Relaxed structures: Fm-3m Au(111) on Pca21 ZrO2(110)

10 cells of Au(111) on 2 of ZrO2(110), with [1-21] along [001]; the film is strained by +1.0% and +0.6% in the plane and −1.1% along its normal. The learned potential PET-MAD placed the film on the substrate, for up to three pairs of terminations. DFT then relaxed up to 6 Å on each side of the interface, with the rest of the substrate held and the rest of the film rigid, and the same atoms of each slab alone.

The interface (Au50O80Zr40), relaxed in r2SCAN+rVV10:
170
Lattice="5.0854 0 0 0 14.6202 0 0 0 43.2" pbc="T T F"
O 1.215 3.359 7.321
O 1.215 10.669 7.321
O 3.441 0.464 7.354
O 3.441 7.774 7.354
O 3.852 3.262 7.528
O 3.852 10.572 7.528
Zr 5.019 1.582 7.802
Zr 0.037 4.946 7.77
Zr 5.019 8.892 7.802
Zr 0.037 12.256 7.77
O 0.856 6.869 7.863
O 0.856 14.179 7.863
O 3.312 5.369 8.683
O 3.312 12.679 8.683
Zr 2.553 3.383 9.106
Zr 2.57 7.21 9.119
Zr 2.553 10.693 9.106
Zr 2.57 14.52 9.119
O 1.28 1.692 9.431
O 1.28 9.002 9.431
O 0.772 4.556 9.543
O 0.772 11.866 9.543
O 3.845 1.618 9.551
O 3.845 8.928 9.551
O 1.264 6.861 10.924
O 1.264 14.171 10.924
O 3.262 3.972 10.972
O 3.262 11.282 10.972
O 3.811 6.755 11.087
O 3.811 14.065 11.087
Zr 0.03 1.262 11.238
Zr 0.03 8.573 11.238
Zr 5.068 5.088 11.382
Zr 5.068 12.398 11.382
O 0.712 3.098 11.838
O 0.712 10.408 11.838
O 3.252 1.59 12.289
O 3.252 8.9 12.289
Zr 2.551 6.93 12.802
Zr 2.551 14.24 12.802
Zr 2.551 3.395 12.926
Zr 2.551 10.706 12.926
O 0.709 0.696 13.148
O 1.272 5.247 13.053
O 0.709 8.007 13.148
O 1.272 12.557 13.053
O 3.814 5.114 13.181
O 3.814 12.424 13.181
O 3.252 0.184 14.631
O 1.272 3.077 14.598
O 3.252 7.495 14.631
O 1.272 10.387 14.598
O 3.814 2.944 14.726
O 3.814 10.254 14.726
Zr 0.008 4.796 14.852
Zr 0.008 12.106 14.852
Zr 0.008 1.261 14.977
Zr 0.008 8.571 14.977
O 0.709 6.601 15.489
O 0.709 13.911 15.489
O 3.252 5.098 15.941
O 3.252 12.409 15.941
Zr 2.551 3.129 16.454
Zr 2.551 10.439 16.454
Zr 2.551 6.904 16.578
Zr 2.551 14.214 16.578
O 1.272 1.446 16.705
O 1.272 8.756 16.705
O 3.814 1.312 16.833
O 0.709 4.205 16.8
O 3.814 8.623 16.833
O 0.709 11.515 16.8
O 3.252 3.693 18.283
O 1.272 6.585 18.25
O 3.252 11.003 18.283
O 1.272 13.895 18.25
O 3.814 6.452 18.378
O 3.814 13.762 18.378
Zr 0.008 0.994 18.504
Zr 0.008 8.304 18.504
Zr 0.008 4.769 18.629
Zr 0.008 12.079 18.629
O 0.709 2.799 19.142
O 0.709 10.109 19.142
O 3.258 1.292 19.595
O 3.259 8.603 19.603
Zr 2.536 6.622 20.077
Zr 2.536 13.934 20.076
Zr 2.56 3.117 20.202
Zr 2.554 10.427 20.212
O 1.267 4.956 20.349
O 1.266 12.269 20.342
O 0.726 0.418 20.458
O 3.812 4.827 20.505
O 0.722 7.722 20.466
O 3.808 12.133 20.497
O 1.283 2.802 21.876
O 3.286 7.12 21.921
O 1.27 10.123 21.885
O 3.306 14.446 21.918
O 3.806 2.68 21.982
O 3.799 9.975 22.009
Zr 5.082 4.491 22.249
Zr 5.084 11.817 22.24
Zr 5.077 0.998 22.304
Zr 5.066 8.302 22.305
O 0.731 6.301 22.805
O 0.75 13.626 22.774
O 3.333 12.125 23.407
O 3.322 4.804 23.458
Zr 2.498 2.815 23.655
Zr 2.495 10.148 23.681
Zr 2.525 14.025 23.747
Zr 2.507 6.714 23.762
O 1.292 1.126 23.864
O 1.29 8.468 23.856
O 3.751 1.083 24.082
O 0.773 3.82 24.087
O 3.75 8.334 24.098
O 0.821 11.241 24.084
Au 0.915 12.1 26.278
Au 0.944 0.335 26.446
Au 3.542 1.891 26.435
Au 0.95 3.382 26.367
Au 3.519 4.827 26.383
Au 1.042 6.281 26.436
Au 3.629 7.697 26.451
Au 1.015 9.187 26.49
Au 3.488 10.631 26.476
Au 3.477 13.517 26.468
Au 1.778 1.895 28.711
Au 4.346 3.328 28.741
Au 4.321 0.411 28.788
Au 1.805 4.773 28.781
Au 4.368 6.247 28.77
Au 1.837 7.709 28.794
Au 4.366 9.184 28.792
Au 1.805 10.66 28.78
Au 4.384 12.099 28.783
Au 1.781 13.547 28.762
Au 2.657 0.404 31.094
Au 0.114 1.866 31.094
Au 2.657 3.328 31.094
Au 0.114 4.79 31.094
Au 2.657 6.252 31.094
Au 0.114 7.714 31.094
Au 2.657 9.176 31.094
Au 0.114 10.638 31.094
Au 2.657 12.1 31.094
Au 0.114 13.562 31.094
Au 0.961 0.4 33.436
Au 3.504 1.862 33.436
Au 0.961 3.324 33.436
Au 3.504 4.786 33.436
Au 0.961 6.248 33.436
Au 3.504 7.71 33.436
Au 0.961 9.172 33.436
Au 3.504 10.634 33.436
Au 0.961 12.096 33.436
Au 3.504 13.558 33.436
Au 4.351 0.4 35.831
Au 1.808 1.862 35.831
Au 4.351 3.324 35.831
Au 1.808 4.786 35.831
Au 4.351 6.248 35.831
Au 1.808 7.71 35.831
Au 4.351 9.172 35.831
Au 1.808 10.634 35.831
Au 4.351 12.096 35.831
Au 1.808 13.558 35.831

The strained slab of Fm-3m Au(111) alone (Au50), relaxed in r2SCAN+rVV10:
50
Lattice="5.0854 0 0 0 14.6202 0 0 0 23.04" pbc="T T F"
Au 0.974 0.409 6.853
Au 3.517 1.871 6.853
Au 0.975 3.333 6.853
Au 3.518 4.795 6.853
Au 0.976 6.257 6.853
Au 3.519 7.719 6.853
Au 0.976 9.182 6.853
Au 3.517 10.644 6.853
Au 0.973 12.106 6.853
Au 3.516 13.567 6.853
Au 4.353 0.411 9.207
Au 1.81 1.873 9.207
Au 4.354 3.335 9.207
Au 1.812 4.797 9.207
Au 4.355 6.259 9.207
Au 1.811 7.721 9.207
Au 4.354 9.184 9.207
Au 1.811 10.645 9.207
Au 4.354 12.107 9.207
Au 1.811 13.569 9.207
Au 2.652 0.413 11.526
Au 0.109 1.875 11.526
Au 2.652 3.337 11.526
Au 0.109 4.799 11.526
Au 2.652 6.261 11.526
Au 0.109 7.723 11.526
Au 2.652 9.185 11.526
Au 0.109 10.647 11.526
Au 2.652 12.109 11.526
Au 0.109 13.571 11.526
Au 0.957 0.408 13.868
Au 3.499 1.87 13.868
Au 0.957 3.332 13.868
Au 3.499 4.794 13.868
Au 0.957 6.256 13.868
Au 3.499 7.718 13.868
Au 0.957 9.181 13.868
Au 3.499 10.643 13.868
Au 0.957 12.104 13.868
Au 3.499 13.566 13.868
Au 4.346 0.409 16.263
Au 1.804 1.871 16.263
Au 4.346 3.333 16.263
Au 1.804 4.795 16.263
Au 4.346 6.257 16.263
Au 1.804 7.719 16.263
Au 4.346 9.181 16.263
Au 1.804 10.643 16.263
Au 4.346 12.105 16.263
Au 1.804 13.567 16.263

The interface (Au50O80Zr40), relaxed in r2SCAN+rVV10:
170
Lattice="5.0854 0 0 0 14.6202 0 0 0 43.2" pbc="T T F"
O 2.822 5.507 6.868
O 2.822 12.817 6.868
Zr 2.353 3.627 7.635
Zr 2.353 10.938 7.635
O 3.853 1.582 7.738
O 3.853 8.893 7.738
O 1.371 1.667 7.756
Zr 2.623 7.285 7.8
O 1.371 8.977 7.756
Zr 2.623 14.595 7.8
O 0.573 4.38 7.899
O 0.573 11.69 7.899
O 3.165 4.057 9.339
O 1.244 6.842 9.256
O 3.165 11.367 9.339
O 1.244 14.152 9.256
Zr 0.017 1.344 9.374
O 3.82 6.774 9.432
Zr 0.017 8.654 9.374
O 3.82 14.084 9.432
Zr 0.008 5.056 9.694
Zr 0.008 12.366 9.694
O 0.665 3.089 10.218
O 0.665 10.399 10.218
O 3.212 1.618 10.583
O 3.212 8.928 10.583
Zr 2.52 6.98 11.171
Zr 2.52 14.29 11.171
Zr 2.534 3.383 11.3
Zr 2.534 10.694 11.3
O 1.275 5.254 11.408
O 1.275 12.564 11.408
O 0.701 0.701 11.478
O 3.812 5.104 11.523
O 0.701 8.011 11.478
O 3.812 12.414 11.523
O 1.272 3.077 12.94
O 1.272 10.387 12.94
O 3.252 0.184 12.972
O 3.252 7.495 12.972
O 3.814 2.944 13.067
O 3.814 10.254 13.067
Zr 0.008 4.796 13.194
Zr 0.008 12.106 13.194
Zr 0.008 1.261 13.319
Zr 0.008 8.571 13.319
O 0.709 6.601 13.831
O 0.709 13.911 13.831
O 3.252 5.098 14.283
O 3.252 12.409 14.283
Zr 2.551 3.129 14.795
Zr 2.551 10.439 14.795
Zr 2.551 6.904 14.92
Zr 2.551 14.214 14.92
O 1.272 1.446 15.046
O 1.272 8.756 15.046
O 0.709 4.205 15.142
O 0.709 11.515 15.142
O 3.814 1.312 15.174
O 3.814 8.623 15.174
O 3.252 3.693 16.625
O 1.272 6.585 16.592
O 3.252 11.003 16.625
O 1.272 13.895 16.592
O 3.814 6.452 16.72
O 3.814 13.762 16.72
Zr 0.008 0.994 16.846
Zr 0.008 8.304 16.846
Zr 0.008 4.769 16.971
Zr 0.008 12.079 16.971
O 0.709 2.799 17.483
O 0.709 10.109 17.483
O 3.252 1.297 17.935
O 3.252 8.607 17.935
Zr 2.551 6.637 18.447
Zr 2.551 13.947 18.447
Zr 2.551 3.102 18.572
Zr 2.551 10.412 18.572
O 1.272 4.954 18.699
O 1.272 12.264 18.699
O 0.709 0.403 18.794
O 3.814 4.821 18.826
O 0.709 7.713 18.794
O 3.814 12.131 18.826
O 1.273 2.775 20.234
O 1.272 10.095 20.244
O 3.231 7.211 20.282
O 3.239 14.515 20.288
O 3.819 2.641 20.371
O 3.816 9.959 20.371
Zr 0.001 4.496 20.467
Zr 0.001 11.811 20.477
Zr 5.08 0.948 20.603
Zr 5.076 8.264 20.598
O 0.652 6.294 21.157
O 0.674 13.601 21.155
O 3.209 4.804 21.52
O 3.232 12.113 21.562
Zr 2.556 2.858 22.121
Zr 2.557 10.165 22.128
Zr 2.546 6.567 22.287
O 1.276 8.431 22.342
Zr 2.551 13.885 22.31
O 1.275 1.131 22.355
O 0.665 3.873 22.412
O 0.677 11.176 22.441
O 3.801 1.052 22.526
O 3.797 8.369 22.502
O 3.194 3.537 23.873
O 1.248 6.234 23.925
O 3.837 6.234 23.921
O 3.2 10.82 23.906
O 1.257 13.576 23.916
Zr 0.064 0.581 24.006
Zr 0.048 7.862 23.973
O 3.86 13.543 23.968
Zr 4.96 4.421 24.135
Zr 4.95 11.728 24.156
O 0.449 2.472 24.781
O 0.434 9.687 24.793
Au 0.682 6.041 26.831
Au 3.276 7.519 26.839
Au 3.217 13.377 26.799
Au 0.67 0.176 26.928
Au 3.231 1.587 26.88
Au 0.758 3.134 26.883
Au 3.253 4.619 26.888
Au 0.758 8.963 26.869
Au 3.214 10.518 26.86
Au 0.677 11.973 26.933
Au 1.521 1.682 29.239
Au 4.054 3.135 29.21
Au 1.496 4.584 29.2
Au 1.504 7.55 29.183
Au 4.053 8.994 29.196
Au 1.516 10.447 29.231
Au 4.055 11.906 29.235
Au 4.061 0.212 29.251
Au 4.041 6.075 29.251
Au 1.554 13.374 29.27
Au 2.36 0.218 31.548
Au 4.903 1.68 31.548
Au 2.36 3.142 31.548
Au 4.903 4.604 31.548
Au 2.36 6.066 31.548
Au 4.903 7.528 31.548
Au 2.36 8.99 31.548
Au 4.903 10.452 31.548
Au 2.36 11.914 31.548
Au 4.903 13.376 31.548
Au 0.665 0.213 33.89
Au 3.207 1.675 33.89
Au 0.665 3.137 33.89
Au 3.207 4.599 33.89
Au 0.665 6.061 33.89
Au 3.207 7.523 33.89
Au 0.665 8.985 33.89
Au 3.207 10.447 33.89
Au 0.665 11.909 33.89
Au 3.207 13.371 33.89
Au 4.054 0.214 36.285
Au 1.512 1.676 36.285
Au 4.054 3.138 36.285
Au 1.512 4.6 36.285
Au 4.054 6.062 36.285
Au 1.512 7.524 36.285
Au 4.054 8.986 36.285
Au 1.512 10.448 36.285
Au 4.054 11.91 36.285
Au 1.512 13.372 36.285
